Relaxed structures: I-42d AgAlTe2(110) on P4/nmm LaCuOS(101)

2 cells of AgAlTe2(110) on 3 of LaCuOS(101), with [1-10] along [10-1]; the film is strained by +4.3% and −1.1% in the plane and −0.8% along its normal. The learned potential PET-MAD placed the film on the substrate, for up to three pairs of terminations. DFT then relaxed up to 6 Å on each side of the interface, with the rest of the substrate held and the rest of the film rigid, and the same atoms of each slab alone.

The interface (18 Ag, 18 Al, 36 Cu, 36 La, 36 O, 36 S and 36 Te atoms), relaxed in r2SCAN+rVV10:
216
Lattice="0 9.3466 0 -11.8935 0 0 0 0 53.76" pbc="T T F"
S -11.888 1.304 6.576
S -7.924 1.304 6.576
S -3.959 1.304 6.576
O -7.931 4.824 6.93
O -3.966 4.824 6.93
O -0.002 4.824 6.93
Cu -9.908 0.558 7.35
Cu -5.944 0.558 7.35
Cu -1.979 0.558 7.35
La -9.918 3.729 7.393
La -5.954 3.729 7.393
La -1.989 3.729 7.393
La -7.931 6.772 8.239
La -3.966 6.772 8.239
La -0.002 6.772 8.239
O -9.913 5.675 8.708
O -5.948 5.675 8.708
O -1.984 5.675 8.708
Cu -11.891 1.07 8.936
Cu -7.926 1.07 8.936
Cu -3.962 1.07 8.936
S -9.904 9.019 9.479
S -5.94 9.019 9.479
S -1.975 9.019 9.479
S -11.888 3.103 10.027
S -7.924 3.103 10.027
S -3.959 3.103 10.027
O -7.929 6.44 10.532
O -3.964 6.44 10.532
O 0 6.44 10.532
Cu -9.912 1.807 10.57
Cu -5.947 1.807 10.57
Cu -1.983 1.807 10.57
La -9.913 5.316 11.102
La -5.949 5.316 11.102
La -1.984 5.316 11.102
La -7.929 8.44 11.824
La -3.965 8.44 11.824
La 0 8.44 11.824
Cu -7.929 2.62 12.361
Cu -3.965 2.62 12.361
Cu 0 2.62 12.361
O -9.911 7.294 12.361
O -5.947 7.294 12.361
O -1.982 7.294 12.361
S -9.911 1.4 12.933
S -5.947 1.4 12.933
S -1.982 1.4 12.933
S -7.929 4.682 13.584
S -3.965 4.682 13.584
S 0 4.682 13.584
Cu -9.911 3.461 14.156
Cu -5.947 3.461 14.156
Cu -1.982 3.461 14.156
O -7.929 8.134 14.156
O -3.965 8.134 14.156
O 0 8.134 14.156
La -9.911 6.988 14.693
La -5.947 6.988 14.693
La -1.982 6.988 14.693
La -7.929 0.775 15.414
La -3.965 0.775 15.414
La 0 0.775 15.414
Cu -7.929 4.302 15.951
Cu -3.965 4.302 15.951
Cu 0 4.302 15.951
O -9.911 8.975 15.951
O -5.947 8.975 15.951
O -1.982 8.975 15.951
S -9.911 3.081 16.523
S -5.947 3.081 16.523
S -1.982 3.081 16.523
S -7.929 6.363 17.175
S -3.965 6.363 17.175
S 0 6.363 17.175
O -7.929 0.469 17.746
O -3.965 0.469 17.746
O 0 0.469 17.746
Cu -9.911 5.143 17.746
Cu -5.947 5.143 17.746
Cu -1.982 5.143 17.746
La -9.911 8.669 18.283
La -5.947 8.669 18.283
La -1.982 8.669 18.283
La -7.929 2.457 19.004
La -3.965 2.457 19.004
La 0 2.457 19.004
O -9.911 1.31 19.541
O -5.947 1.31 19.541
O -1.982 1.31 19.541
Cu -7.929 5.983 19.541
Cu -3.965 5.983 19.541
Cu 0 5.983 19.541
S -9.911 4.763 20.113
S -5.947 4.763 20.113
S -1.982 4.763 20.113
S -7.929 8.045 20.765
S -3.965 8.045 20.765
S 0 8.045 20.765
O -7.929 2.151 21.337
O -3.965 2.151 21.337
O 0 2.151 21.337
Cu -9.911 6.824 21.337
Cu -5.947 6.824 21.337
Cu -1.982 6.824 21.337
La -9.911 1.004 21.873
La -5.947 1.004 21.873
La -1.982 1.004 21.873
La -7.933 4.118 22.618
La -3.96 4.131 22.623
La -0.01 4.108 22.652
Cu -3.933 7.616 23.098
Cu -0.031 7.622 23.096
O -9.925 2.993 23.184
O -5.919 2.995 23.16
O -2.005 2.986 23.218
Cu -7.926 7.681 23.161
S -9.897 6.332 23.638
S -5.955 6.334 23.665
S -1.988 6.382 23.747
S -7.898 0.507 24.124
S -11.887 0.414 24.298
S -3.919 0.399 24.305
Cu -10.039 8.333 24.728
Cu -5.827 8.41 24.663
Cu -1.936 8.49 24.761
O -7.893 3.739 24.994
O -0.017 3.746 25.04
O -4.019 3.832 25.068
La -5.944 2.571 25.434
La -9.923 2.633 25.51
La -2.007 2.685 25.564
Cu -7.929 8.871 26.098
La -11.815 5.748 26.329
La -8.007 5.712 26.279
La -3.894 5.78 26.331
Cu -11.79 9.07 26.574
O -9.875 4.584 26.711
Cu -4.05 9.175 26.689
O -1.988 4.669 26.831
S -6.028 7.999 26.918
S -9.779 8.028 26.992
O -6.135 4.417 27.087
S -2.006 8.184 27.167
Te -4.177 1.923 28.419
Te -11.469 1.472 28.788
Al -5.839 3.958 28.752
Ag -1.122 3.853 29.003
Al -0.811 8.352 29.142
Ag -5.739 9.095 29.356
Te -11.456 6.153 29.491
Te -4.793 6.218 29.471
Te -7.907 3.709 30.474
Al -9.534 1.596 30.76
Ag -9.143 6.192 31.047
Te -7.967 8.749 30.966
Ag -3.933 1.354 31.146
Te -2.185 8.565 31.364
Te -2.307 3.837 31.521
Al -3.368 6.218 31.584
Te -10.823 1.728 33.083
Ag -6.77 4.016 33.058
Al -6.608 8.645 33.285
Al -0.477 3.876 33.363
Te -10.887 6.106 33.362
Te -5.242 6.378 33.406
Ag -0.304 8.621 33.444
Te -5.283 1.56 33.517
Te -2.102 3.811 35.464
Te -8.049 8.484 35.464
Ag -9.454 1.592 35.559
Al -3.54 1.582 35.553
Te -8.035 4.033 35.636
Al -9.487 6.255 35.553
Ag -3.508 6.265 35.559
Te -2.088 8.707 35.636
Te -5.065 1.693 37.694
Te -11.011 6.366 37.694
Al -6.511 3.92 37.777
Ag -0.536 3.924 37.769
Ag -6.483 8.597 37.769
Al -0.565 8.593 37.777
Te -11.019 1.474 37.864
Te -5.072 6.148 37.864
Te -8.049 3.811 39.91
Te -2.102 8.484 39.91
Al -9.487 1.582 39.999
Ag -3.508 1.592 40.005
Ag -9.454 6.265 40.005
Al -3.54 6.255 39.999
Te -2.088 4.033 40.082
Te -8.035 8.707 40.082
Te -11.011 1.693 42.14
Te -5.065 6.366 42.14
Ag -6.483 3.924 42.215
Al -0.565 3.92 42.223
Al -6.511 8.593 42.223
Ag -0.536 8.597 42.215
Te -5.072 1.474 42.31
Te -11.019 6.148 42.31
Te -2.116 3.815 44.331
Te -8.063 8.488 44.331
Al -3.492 1.55 44.438
Al -9.439 6.223 44.438
Te -8.116 3.916 44.524
Te -2.169 8.589 44.524
Ag -9.82 1.438 44.669
Ag -3.874 6.112 44.669
Ag -11.805 3.632 46.004
Al -5.996 4.036 46.022
Ag -5.858 8.306 46.004
Al -0.05 8.71 46.022
Te -4.953 1.699 46.59
Te -10.899 6.373 46.59
Te -10.91 1.325 47.21
Te -4.963 5.999 47.21

The strained slab of I-42d AgAlTe2(110) alone (18 Ag, 18 Al and 36 Te atoms), relaxed in r2SCAN+rVV10:
72
Lattice="0 9.3466 0 -11.8935 0 0 0 0 32" pbc="T T F"
Te -4.972 1.808 6.586
Te -10.918 6.481 6.585
Te -10.917 1.475 7.181
Te -4.97 6.148 7.181
Al -5.992 3.796 7.757
Ag -11.842 4.2 7.772
Al -0.043 8.468 7.757
Ag -5.895 8.871 7.772
Ag -3.894 1.692 9.114
Ag -9.843 6.37 9.114
Te -8.124 3.922 9.234
Te -2.176 8.594 9.234
Al -9.443 1.61 9.328
Al -3.495 6.282 9.328
Te -2.135 4.004 9.443
Te -8.081 8.679 9.443
Te -10.996 1.7 11.471
Ag -6.494 3.943 11.523
Te -5.049 6.373 11.471
Ag -0.547 8.618 11.523
Te -5.099 1.461 11.635
Al -0.588 3.895 11.56
Te -11.046 6.135 11.635
Al -6.534 8.568 11.56
Te -2.111 3.796 13.69
Te -8.058 8.47 13.69
Ag -9.463 1.577 13.784
Al -3.549 1.567 13.779
Al -9.496 6.24 13.779
Ag -3.517 6.25 13.784
Te -8.044 4.018 13.862
Te -2.098 8.692 13.862
Te -5.074 1.678 15.92
Te -11.02 6.351 15.92
Al -6.52 3.905 16.003
Ag -0.545 3.909 15.995
Ag -6.492 8.582 15.995
Al -0.574 8.578 16.003
Te -11.028 1.46 16.09
Te -5.081 6.133 16.09
Te -8.058 3.796 18.136
Te -2.111 8.47 18.136
Al -9.496 1.567 18.225
Ag -3.517 1.577 18.231
Al -3.549 6.24 18.225
Ag -9.463 6.25 18.231
Te -2.098 4.018 18.308
Te -8.044 8.692 18.308
Te -11.02 1.678 20.366
Ag -6.492 3.909 20.441
Al -0.574 3.905 20.449
Te -5.074 6.351 20.366
Al -6.52 8.578 20.449
Ag -0.545 8.582 20.441
Te -5.081 1.46 20.536
Te -11.028 6.133 20.536
Te -2.125 3.8 22.557
Te -8.072 8.473 22.557
Al -3.501 1.535 22.664
Te -8.125 3.901 22.75
Al -9.448 6.208 22.664
Te -2.178 8.575 22.75
Ag -9.829 1.424 22.895
Ag -3.883 6.097 22.895
Ag -11.814 3.618 24.23
Al -6.005 4.021 24.248
Ag -5.867 8.291 24.23
Al -0.059 8.695 24.248
Te -4.962 1.685 24.817
Te -10.908 6.358 24.817
Te -10.919 1.31 25.436
Te -4.972 5.984 25.436

The interface (18 Ag, 18 Al, 36 Cu, 36 La, 36 O, 36 S and 36 Te atoms), relaxed in r2SCAN+rVV10:
216
Lattice="0 9.3466 0 -11.8935 0 0 0 0 56" pbc="T T F"
La -11.892 6.984 7.261
La -7.927 6.984 7.261
La -3.963 6.984 7.261
O -9.909 5.944 7.457
O -5.945 5.944 7.457
O -1.98 5.944 7.457
S -9.905 9.231 8.121
S -5.94 9.231 8.121
S -1.976 9.231 8.121
Cu -11.888 1.007 8.236
Cu -7.924 1.007 8.236
Cu -3.959 1.007 8.236
S -11.891 3.155 8.98
S -7.926 3.155 8.98
S -3.962 3.155 8.98
O -11.891 6.518 9.415
O -7.927 6.518 9.415
O -3.962 6.518 9.415
Cu -9.911 1.986 9.635
Cu -5.946 1.986 9.635
Cu -1.982 1.986 9.635
La -9.912 5.305 9.866
La -5.947 5.305 9.866
La -1.982 5.305 9.866
La -7.931 8.467 10.795
La -3.966 8.467 10.795
La -0.002 8.467 10.795
O -9.911 7.282 11.245
O -5.946 7.282 11.245
O -1.982 7.282 11.245
Cu -11.89 2.648 11.298
Cu -7.925 2.648 11.298
Cu -3.961 2.648 11.298
S -9.906 1.373 11.9
S -5.941 1.373 11.9
S -1.977 1.373 11.9
S -7.929 4.682 12.491
S -3.965 4.682 12.491
S 0 4.682 12.491
Cu -9.911 3.461 13.062
Cu -5.947 3.461 13.062
Cu -1.982 3.461 13.062
O -7.929 8.134 13.062
O -3.965 8.134 13.062
O 0 8.134 13.062
La -9.911 6.988 13.599
La -5.947 6.988 13.599
La -1.982 6.988 13.599
La -7.929 0.775 14.32
La -3.965 0.775 14.32
La 0 0.775 14.32
Cu -7.929 4.302 14.857
Cu -3.965 4.302 14.857
Cu 0 4.302 14.857
O -9.911 8.975 14.857
O -5.947 8.975 14.857
O -1.982 8.975 14.857
S -9.911 3.081 15.429
S -5.947 3.081 15.429
S -1.982 3.081 15.429
S -7.929 6.363 16.081
S -3.965 6.363 16.081
S 0 6.363 16.081
O -7.929 0.469 16.652
O -3.965 0.469 16.652
O 0 0.469 16.652
Cu -9.911 5.143 16.652
Cu -5.947 5.143 16.652
Cu -1.982 5.143 16.652
La -9.911 8.669 17.189
La -5.947 8.669 17.189
La -1.982 8.669 17.189
La -7.929 2.457 17.91
La -3.965 2.457 17.91
La 0 2.457 17.91
O -9.911 1.31 18.448
O -5.947 1.31 18.448
O -1.982 1.31 18.448
Cu -7.929 5.983 18.448
Cu -3.965 5.983 18.448
Cu 0 5.983 18.448
S -9.911 4.763 19.019
S -5.947 4.763 19.019
S -1.982 4.763 19.019
S -7.929 8.045 19.671
S -3.965 8.045 19.671
S 0 8.045 19.671
O -7.929 2.151 20.243
O -3.965 2.151 20.243
O 0 2.151 20.243
Cu -9.911 6.824 20.243
Cu -5.947 6.824 20.243
Cu -1.982 6.824 20.243
La -9.911 1.004 20.78
La -5.947 1.004 20.78
La -1.982 1.004 20.78
La -7.929 4.138 21.501
La -3.965 4.138 21.501
La 0 4.138 21.501
O -9.911 2.992 22.038
O -5.947 2.992 22.038
O -1.982 2.992 22.038
Cu -7.929 7.665 22.038
Cu -3.965 7.665 22.038
Cu 0 7.665 22.038
S -9.911 6.444 22.609
S -5.947 6.444 22.609
S -1.982 6.444 22.609
S -11.892 0.395 23.197
S -7.927 0.389 23.202
S -3.964 0.398 23.228
Cu -9.911 8.474 23.824
Cu -5.95 8.469 23.833
Cu -1.976 8.474 23.814
O -11.891 3.86 23.856
O -7.93 3.86 23.858
O -3.961 3.853 23.866
La -9.911 2.664 24.331
La -5.95 2.687 24.343
La -1.974 2.675 24.333
La -3.955 5.816 25.244
La -11.874 5.791 25.271
La -7.944 5.798 25.267
Cu -7.919 9.186 25.521
Cu -3.965 9.175 25.542
Cu -0.004 9.183 25.516
O -9.914 4.579 25.735
O -5.941 4.629 25.71
O -1.972 4.616 25.705
S -9.913 7.995 26.124
S -5.946 8.01 26.145
S -1.974 8.013 26.121
S -7.935 1.899 26.834
Cu -9.914 0.775 26.896
Cu -5.929 0.801 26.928
Cu -1.994 0.795 26.932
S -11.888 1.902 26.86
S -3.96 1.919 27.029
O -7.967 5.239 27.616
O -3.933 5.293 27.625
O -11.867 5.209 27.659
La -9.894 4.141 27.949
La -1.99 4.216 27.916
La -5.927 4.312 27.948
Te -0.922 7.419 29.76
Te -7.392 2.45 30.319
Te -6.922 6.73 30.53
Te -0.977 2.315 30.651
Ag -8.07 9.189 30.967
Al -2.026 9.274 31.087
Ag -1.62 5.243 31.304
Al -7.841 4.551 31.839
Ag -0.145 7.523 32.435
Te -4.201 0.178 32.49
Te -10.374 4.923 32.529
Ag -5.825 2.848 32.584
Al -5.45 7.184 32.639
Te -3.97 4.953 32.744
Te -10.09 0.24 32.844
Al -11.437 2.537 32.809
Ag -8.458 4.789 34.627
Ag -2.617 0.097 34.79
Te -6.997 7.214 34.802
Al -8.491 0.048 34.918
Te -1.135 2.511 34.892
Al -2.525 4.752 34.931
Te -7.086 2.299 35.033
Te -1.151 7.016 35.019
Te -4.064 4.665 37.04
Te -10.01 9.339 37.04
Ag -11.416 2.446 37.135
Al -5.501 2.436 37.129
Al -11.448 7.11 37.129
Ag -5.469 7.119 37.135
Te -4.05 0.214 37.212
Te -9.997 4.887 37.212
Ag -8.444 0.105 39.345
Te -7.026 2.547 39.27
Ag -2.497 4.778 39.345
Te -1.079 7.22 39.27
Al -2.526 0.101 39.353
Te -1.087 2.329 39.44
Al -8.473 4.774 39.353
Te -7.034 7.002 39.44
Te -10.01 4.665 41.486
Te -4.064 9.339 41.486
Al -11.448 2.436 41.575
Ag -5.469 2.446 41.581
Ag -11.416 7.119 41.581
Al -5.501 7.11 41.575
Te -9.997 0.214 41.658
Te -4.05 4.887 41.658
Te -1.079 2.547 43.716
Te -7.026 7.22 43.716
Al -8.473 0.101 43.799
Ag -2.497 0.105 43.791
Ag -8.444 4.778 43.791
Al -2.526 4.774 43.799
Te -7.034 2.329 43.886
Te -1.087 7.002 43.886
Te -4.077 4.669 45.907
Te -10.024 9.342 45.907
Al -5.454 2.404 46.014
Al -11.401 7.077 46.014
Te -4.13 0.097 46.1
Te -10.077 4.77 46.1
Ag -11.782 2.293 46.245
Ag -5.835 6.966 46.245
Al -2.011 0.217 47.598
Ag -1.873 4.487 47.58
Al -7.958 4.891 47.598
Ag -7.819 9.16 47.58
Te -6.914 2.554 48.166
Te -0.967 7.227 48.166
Te -0.978 2.18 48.786
Te -6.925 6.853 48.786
